Relaxed surfaces of Ti3Al19Zr2Sc4 (Pmmm)

Miller indices refer to the conventional cell with roughly a = 4.0 Å, b = 4.1 Å, c = 28.9 Å. A slab's termination, or an adsorbate's site, needn't be the most stable one. Unless it was free, the lattice is the bulk crystal's, which may come from another functional.

A (117) slab (95 Al, 20 Sc, 15 Ti and 10 Zr atoms, net moment 5.5 μB), relaxed in r2SCAN:
140
Lattice="5.7741 0 0 2.7453 35.0345 0 0 0 24.5966" pbc="T T F"
Al 5.79 1.72 7.437
Al 1.428 4.191 7.439
Al 1.412 14.18 7.45
Al 4.274 19.186 7.449
Al 7.216 19.176 7.44
Al 5.708 21.712 7.427
Al 4.363 4.163 7.459
Al 2.88 6.713 7.459
Al 1.468 9.173 7.456
Al 4.306 9.174 7.453
Al 5.771 11.72 7.457
Al 4.349 14.175 7.451
Al 2.867 16.723 7.453
Al 4.267 24.168 7.46
Al 7.094 24.181 7.468
Al 5.56 31.695 7.518
Al 6.965 34.16 7.473
Sc 5.771 6.687 7.613
Sc 2.884 11.69 7.61
Sc 5.757 16.692 7.611
Sc 2.824 21.703 7.618
Al 2.719 26.767 7.562
Al 4.106 29.253 7.583
Ti 2.692 31.702 7.634
Ti 4.112 34.126 7.582
Zr 2.879 1.708 7.697
Zr 5.637 26.679 7.676
Ti 7.047 29.241 7.735
Ti 7.114 32.428 9.844
Al 4.338 2.549 9.935
Al 1.425 2.555 9.936
Al 5.782 5.012 9.913
Al 1.47 7.534 9.907
Al 4.317 7.534 9.908
Al 2.892 9.996 9.902
Al 1.424 12.536 9.901
Al 4.355 12.537 9.899
Al 5.772 14.998 9.9
Al 1.459 17.545 9.895
Al 4.3 17.539 9.899
Al 2.866 19.997 9.894
Al 4.32 22.533 9.886
Al 7.145 22.531 9.901
Al 2.783 30.032 9.921
Ti 5.677 29.996 9.914
Al 4.215 32.473 9.87
Al 5.643 34.933 9.864
Zr 0.012 0.061 9.956
Sc 2.896 5.019 9.955
Sc 5.779 10.022 9.96
Sc 2.886 15.026 9.952
Sc 5.755 20.036 9.96
Zr 2.814 24.981 9.953
Al 5.702 25.084 10.005
Ti 4.231 27.609 10.005
Al 7.137 27.564 9.987
Ti 4.239 30.786 12.201
Al 7.13 30.837 12.241
Al 2.786 33.286 12.206
Al 1.465 0.859 12.305
Al 4.369 0.854 12.314
Sc 5.791 3.349 12.297
Al 2.908 3.359 12.309
Al 1.462 5.858 12.308
Al 4.345 5.854 12.305
Sc 2.901 8.357 12.303
Al 5.788 8.356 12.305
Al 1.454 10.857 12.301
Al 4.341 10.857 12.301
Al 2.894 13.358 12.297
Sc 5.781 13.357 12.299
Al 1.445 15.856 12.293
Al 4.336 15.859 12.297
Sc 2.892 18.364 12.303
Al 5.775 18.354 12.29
Al 4.313 20.86 12.283
Al 7.216 20.853 12.291
Zr 5.755 23.322 12.278
Al 4.289 25.919 12.343
Ti 2.825 28.382 12.298
Al 5.711 28.369 12.292
Zr 5.675 33.424 12.318
Al 2.868 23.464 12.385
Ti 7.18 25.959 12.373
Sc 2.926 1.674 14.637
Sc 5.796 6.687 14.65
Sc 2.903 11.692 14.642
Sc 5.785 16.697 14.645
Zr 2.892 21.654 14.638
Ti 7.196 29.136 14.57
Al 4.293 29.182 14.603
Al 5.72 31.655 14.585
Zr 2.835 31.756 14.635
Al 5.815 1.713 14.704
Al 1.448 4.166 14.705
Al 4.382 4.173 14.7
Al 2.909 6.714 14.702
Al 1.484 9.177 14.702
Al 4.327 9.177 14.703
Al 5.79 11.718 14.701
Al 1.438 14.181 14.695
Al 4.366 14.18 14.694
Al 2.899 16.704 14.69
Al 4.344 19.17 14.665
Al 7.257 19.157 14.663
Al 5.78 21.824 14.743
Al 7.225 24.267 14.714
Al 2.872 26.718 14.652
Ti 5.758 26.736 14.67
Al 4.279 34.211 14.694
Al 7.105 34.209 14.71
Ti 4.333 24.332 14.753
Zr 5.805 20.015 16.902
Ti 2.98 25.068 16.933
Ti 4.383 27.471 16.855
Zr 5.774 30.072 16.919
Sc 0.079 0.006 16.978
Sc 2.923 5.019 16.989
Sc 5.797 10.024 16.993
Sc 2.91 15.027 16.99
Ti 7.313 22.605 17.039
Al 7.308 27.508 17.012
Al 2.917 29.971 17.032
Al 4.405 2.522 17.148
Al 5.813 4.987 17.145
Al 2.911 9.993 17.144
Al 1.44 12.542 17.146
Al 5.801 15.003 17.142
Al 4.321 17.552 17.14
Al 5.918 25.051 17.059
Al 4.322 32.561 17.128
Al 7.158 32.573 17.138
Al 1.464 2.534 17.157
Al 1.495 7.533 17.152
Al 4.332 7.538 17.151
Al 4.374 12.541 17.151
Al 1.478 17.523 17.162
Al 2.898 19.987 17.155
Al 4.428 22.599 17.156
Al 5.716 35.028 17.165

A (001) slab (19 Al, 4 Sc, 3 Ti and 2 Zr atoms, net moment 0.9 μB), relaxed in r2SCAN with the first 16 atoms held:
28
Lattice="4.0685 0 0 0 4.0972 0 0 0 41.5735" pbc="T T F"
Al 2.034 0 13.637
Al 0 2.049 13.64
Sc 0 0 15.692
Al 2.034 2.049 15.68
Al 2.034 0 17.723
Al 0 2.049 17.715
Zr 0 0 19.715
Al 2.034 2.049 19.909
Ti 2.034 0 21.942
Al 0 2.049 21.885
Al 2.034 2.049 23.847
Ti 0 0 23.875
Ti 2.034 0 25.758
Al 0 2.049 25.84
Al 2.034 2.049 27.803
Zr 0 0 27.994
Sc 0 0 7.46
Al 2.034 2.049 7.575
Al 2.034 0 9.51
Al 0 2.049 9.512
Sc 0 0 11.582
Al 2.034 2.049 11.589
Al 2.034 0 30.002
Al 0 2.049 30.008
Sc 0 0 32.018
Al 2.034 2.049 32.09
Al 2.034 0 34.131
Al 0 2.049 34.13

A (100) slab (57 Al, 12 Sc, 9 Ti and 6 Zr atoms, net moment 3.4 μB), relaxed in r2SCAN with the first 28 atoms held:
84
Lattice="4.0972 0 0 0 28.6186 0 0 0 25.1714" pbc="T T F"
Ti 0 0.019 11.569
Al 2.049 1.984 11.569
Zr 0 4.138 11.569
Al 2.049 6.14 11.569
Sc 0 8.163 11.569
Al 2.049 10.216 11.569
Sc 0 12.263 11.569
Al 2.049 14.309 11.569
Sc 0 16.355 11.569
Al 2.049 18.402 11.569
Sc 0 20.455 11.569
Al 2.049 22.478 11.569
Zr 0 24.477 11.569
Al 2.049 26.648 11.569
Ti 0 1.902 13.603
Al 2.049 3.947 13.603
Al 0 6.132 13.603
Al 2.049 8.175 13.603
Al 0 10.218 13.603
Al 2.049 12.266 13.603
Al 0 14.309 13.603
Al 2.049 16.352 13.603
Al 0 18.4 13.603
Al 2.049 20.442 13.603
Al 0 22.485 13.603
Al 2.049 24.672 13.603
Ti 0 26.705 13.603
Al 2.049 28.61 13.603
Sc 0 8.119 7.44
Sc 0 12.255 7.437
Sc 0 16.364 7.436
Sc 0 20.5 7.439
Zr 0 4.015 7.528
Al 2.049 6.039 7.544
Al 2.049 22.581 7.544
Zr 0 24.611 7.532
Ti 0 -0.001 7.588
Al 2.049 1.965 7.562
Al 2.049 10.19 7.557
Al 2.049 14.31 7.554
Al 2.049 18.429 7.557
Al 2.049 26.656 7.564
Al 2.049 0 9.525
Al 2.049 3.946 9.516
Al 0 6.113 9.503
Al 2.049 8.153 9.483
Al 0 10.206 9.484
Al 2.049 12.257 9.486
Al 0 14.309 9.486
Al 2.049 16.361 9.486
Al 0 18.412 9.484
Al 2.049 20.466 9.482
Al 0 22.506 9.503
Al 2.049 24.67 9.519
Ti 0 1.887 9.552
Ti 0 26.723 9.555
Al 2.049 1.984 15.648
Zr 0 4.119 15.61
Sc 0 8.153 15.649
Sc 0 12.261 15.644
Sc 0 16.358 15.644
Sc 0 20.465 15.648
Zr 0 24.499 15.608
Al 2.049 26.651 15.64
Ti 0 0.02 15.663
Al 2.049 6.137 15.705
Al 2.049 10.208 15.692
Al 2.049 14.309 15.695
Al 2.049 18.411 15.693
Al 2.049 22.482 15.704
Al 2.049 0.007 17.605
Ti 0 1.941 17.63
Ti 0 26.699 17.611
Al 2.049 3.965 17.665
Al 0 6.072 17.723
Al 0 10.211 17.737
Al 2.049 12.255 17.736
Al 0 14.31 17.736
Al 2.049 16.365 17.736
Al 0 18.408 17.737
Al 0 22.548 17.723
Al 2.049 24.668 17.656
Al 2.049 8.133 17.751
Al 2.049 20.491 17.751

A (010) slab (57 Al, 12 Sc, 9 Ti and 6 Zr atoms, net moment 3.1 μB), relaxed in r2SCAN with the first 28 atoms held:
84
Lattice="4.0685 0 0 0 28.6186 0 0 0 25.243" pbc="T T F"
Al 2.034 0.009 11.597
Al 0 1.971 11.597
Al 2.034 3.947 11.597
Al 0 6.141 11.597
Al 2.034 8.176 11.597
Al 0 10.216 11.597
Al 2.034 12.267 11.597
Al 0 14.31 11.597
Al 2.034 16.353 11.597
Al 0 18.403 11.597
Al 2.034 20.443 11.597
Al 0 22.479 11.597
Al 2.034 24.672 11.597
Al 0 26.635 11.597
Ti 2.034 1.913 13.646
Zr 0 4.141 13.646
Al 2.034 6.133 13.646
Sc 0 8.164 13.646
Al 2.034 10.219 13.646
Sc 0 12.264 13.646
Al 2.034 14.31 13.646
Sc 0 16.356 13.646
Al 2.034 18.401 13.646
Sc 0 20.455 13.646
Al 2.034 22.486 13.646
Zr 0 24.481 13.646
Ti 2.034 26.716 13.646
Ti 0 28.6 13.646
Al 0 6.173 7.44
Al 0 22.445 7.439
Al 2.034 8.227 7.456
Al 0 10.24 7.463
Al 2.034 12.278 7.469
Al 0 14.309 7.467
Al 2.034 16.339 7.47
Al 0 18.379 7.464
Al 2.034 20.391 7.456
Al 2.034 -0.001 7.615
Al 0 2.017 7.637
Al 2.034 4.149 7.555
Al 2.034 24.47 7.554
Al 0 26.6 7.637
Ti 0 -0.001 9.473
Ti 2.034 1.968 9.452
Al 2.034 6.172 9.531
Sc 0 8.177 9.546
Al 2.034 10.228 9.523
Al 2.034 14.31 9.516
Al 2.034 18.391 9.522
Sc 0 20.442 9.546
Al 2.034 22.447 9.528
Ti 2.034 26.649 9.454
Zr 0 4.166 9.565
Sc 0 12.268 9.559
Sc 0 16.352 9.559
Zr 0 24.451 9.563
Al 2.034 0.006 15.66
Al 0 1.994 15.677
Al 2.034 3.994 15.702
Al 0 6.133 15.748
Al 2.034 8.171 15.734
Al 0 10.211 15.721
Al 2.034 12.262 15.722
Al 0 14.309 15.723
Al 2.034 16.357 15.722
Al 0 18.405 15.72
Al 2.034 20.444 15.729
Al 0 22.482 15.737
Al 2.034 24.635 15.712
Al 0 26.62 15.677
Ti 0 0.004 17.635
Ti 2.034 1.953 17.582
Al 2.034 10.211 17.649
Al 2.034 18.407 17.649
Ti 2.034 26.699 17.605
Zr 0 4.065 17.712
Al 2.034 6.105 17.712
Al 2.034 14.309 17.654
Al 2.034 22.517 17.702
Zr 0 24.529 17.713
Sc 0 8.163 17.798
Sc 0 12.258 17.779
Sc 0 16.36 17.78
Sc 0 20.455 17.788
